Relaxed point defects in YCu4Al8 (I4/mmm)

Each is one defect in a periodic cell, named by the atoms that it adds and removes. Nearby atoms may have rearranged, and its site needn't be the most stable one. Unless it was free, the lattice is the bulk crystal's, which may come from another functional.

One interstitial He atom (Al8Cu4HeY), relaxed in r2SCAN with the lattice free:
14
Lattice="0.0001 0 5.3824 4.3769 -4.377 -8.0737 4.3771 4.377 8.0736" pbc="T T T"
Y 4.314 -4.218 -7.579
He 4.314 -4.218 -4.133
Cu 2.1 -2.005 -1.293
Cu 6.527 -2.005 -1.293
Al 4.314 -2.168 0.003
Cu 2.15 -2.054 1.398
Cu 6.478 -2.054 1.398
Al 4.314 -1.212 2.695
Al 1.986 0.159 2.695
Al 6.641 0.159 2.695
Al 2.943 0.159 5.386
Al 5.684 0.159 5.386
Al 4.314 2.486 5.386
Al 4.314 1.529 8.078
